Relaxed surfaces of Y (P63/mmc)

Miller indices refer to the conventional cell with roughly a = 3.7 Å, c = 5.8 Å. A slab's termination, or an adsorbate's site, needn't be the most stable one. Unless it was free, the lattice is the bulk crystal's, which may come from another functional.

A (30-32) slab (Y22, net moment 13.5 μB), relaxed in r2SCAN:
22
Lattice="3.6407 0 0 0 18.7312 0 0 0 25.1963" pbc="T T F"
Y 1.82 0.955 7.849
Y 0 16.718 7.777
Y 1.82 10.13 8.674
Y 0 13.147 8.694
Y 1.82 6.54 9.602
Y 0 3.416 9.743
Y 1.82 15.587 10.625
Y 0 18.704 10.686
Y 0 8.982 11.507
Y 1.82 12.134 11.595
Y 0 5.516 12.54
Y 1.82 2.372 12.657
Y 0 14.485 13.601
Y 1.82 17.637 13.689
Y 1.82 7.916 14.51
Y 0 11.032 14.571
Y 1.82 4.472 15.453
Y 0 1.348 15.595
Y 1.82 13.472 16.503
Y 0 16.489 16.522
Y 0 6.933 17.347
Y 1.82 9.901 17.42

A (30-32) slab (Y44, net moment 23.7 μB), relaxed in r2SCAN:
44
Lattice="3.6407 0 0 0 37.4624 0 0 0 26.1859" pbc="T T F"
Y 0 35.562 7.924
Y 1.82 1.075 7.995
Y 1.82 10.03 8.706
Y 0 13.012 8.734
Y 1.82 28.948 8.73
Y 0 31.955 8.801
Y 0 22.301 9.52
Y 1.82 25.314 9.598
Y 1.82 6.526 9.744
Y 0 3.407 9.971
Y 0 18.686 10.419
Y 1.82 15.527 10.56
Y 1.82 34.355 10.746
Y 0 0.018 10.865
Y 0 27.739 11.537
Y 0 8.955 11.579
Y 1.82 12.091 11.594
Y 1.82 30.875 11.674
Y 1.82 21.115 12.338
Y 0 24.26 12.48
Y 0 5.504 12.689
Y 1.82 2.358 12.858
Y 1.82 17.663 13.328
Y 0 14.518 13.497
Y 0 33.224 13.706
Y 1.82 36.369 13.848
Y 1.82 26.609 14.512
Y 1.82 7.93 14.592
Y 0 11.066 14.607
Y 0 29.745 14.649
Y 0 20.003 15.321
Y 1.82 23.129 15.44
Y 1.82 4.495 15.626
Y 0 1.336 15.766
Y 0 16.614 16.215
Y 1.82 13.496 16.442
Y 1.82 32.17 16.588
Y 0 35.183 16.666
Y 0 25.529 17.385
Y 0 7.01 17.452
Y 1.82 9.992 17.48
Y 1.82 28.536 17.456
Y 1.82 18.947 18.191
Y 0 21.922 18.262

A (10-13) slab (Y14, net moment 5.9 μB), relaxed in r2SCAN:
14
Lattice="3.6407 0 0 1.8203 11.1371 0 0 0 26.6736" pbc="T T F"
Y 3.641 11.072 7.978
Y 1.82 3.283 9.123
Y 1.82 8.34 9.255
Y 3.641 0.603 10.755
Y 3.641 5.695 11.059
Y 3.641 9.019 12.278
Y 1.82 3.017 12.635
Y 1.82 6.294 14.039
Y 3.641 0.292 14.396
Y 3.641 3.616 15.615
Y 3.641 8.709 15.919
Y 1.82 0.971 17.419
Y 1.82 6.028 17.55
Y 1.82 9.377 18.696

A (31-40) slab (Y24, net moment 15.3 μB), relaxed in r2SCAN:
24
Lattice="5.8793 0 0 0 13.1267 0 0 0 25.5021" pbc="T T F"
Y 1.47 10.936 7.82
Y 4.409 8.672 8.437
Y 1.47 1.372 8.561
Y 4.409 12.446 9.069
Y 1.47 5.268 9.386
Y 4.409 3.021 9.982
Y 1.47 8.558 10.43
Y 4.409 6.502 11.041
Y 1.47 12.104 11.083
Y 4.409 10.06 11.685
Y 1.47 2.619 11.936
Y 4.409 0.536 12.502
Y 1.47 6.028 13
Y 4.409 3.945 13.566
Y 1.47 9.63 13.817
Y 4.409 7.586 14.419
Y 1.47 0.062 14.461
Y 4.409 11.132 15.072
Y 1.47 3.542 15.521
Y 4.409 1.295 16.116
Y 1.47 7.244 16.433
Y 4.409 5.191 16.941
Y 1.47 11.018 17.065
Y 4.409 8.754 17.682

A (30-31) slab (Y20, net moment 10.7 μB), relaxed in r2SCAN:
20
Lattice="3.6407 0 0 1.8203 17.9175 0 0 0 25.1284" pbc="T T F"
Y 1.82 1.394 7.842
Y 1.82 16.344 8.218
Y 1.82 6.949 8.767
Y 3.641 3.978 9.473
Y 1.82 12.897 9.612
Y 3.641 9.685 10.194
Y 3.641 0.796 10.844
Y 3.641 15.579 11.173
Y 3.641 6.473 11.842
Y 1.82 3.414 12.514
Y 3.641 12.284 12.614
Y 1.82 9.225 13.287
Y 1.82 0.119 13.956
Y 1.82 14.903 14.285
Y 1.82 6.013 14.934
Y 3.641 2.801 15.517
Y 1.82 11.72 15.655
Y 3.641 8.749 16.361
Y 1.82 17.272 16.91
Y 3.641 14.304 17.287

A (11-20) slab (Y14, net moment 9.6 μB), relaxed in r2SCAN:
14
Lattice="5.8793 0 0 0 6.3058 0 0 0 26.222" pbc="T T F"
Y 1.47 1.929 7.722
Y 4.409 4.377 7.722
Y 4.409 1.096 9.517
Y 1.47 5.21 9.517
Y 1.47 2.08 11.259
Y 4.409 4.226 11.259
Y 4.409 1.064 13.111
Y 1.47 5.242 13.111
Y 1.47 2.08 14.963
Y 4.409 4.226 14.963
Y 4.409 1.096 16.706
Y 1.47 5.21 16.706
Y 1.47 1.929 18.5
Y 4.409 4.377 18.5
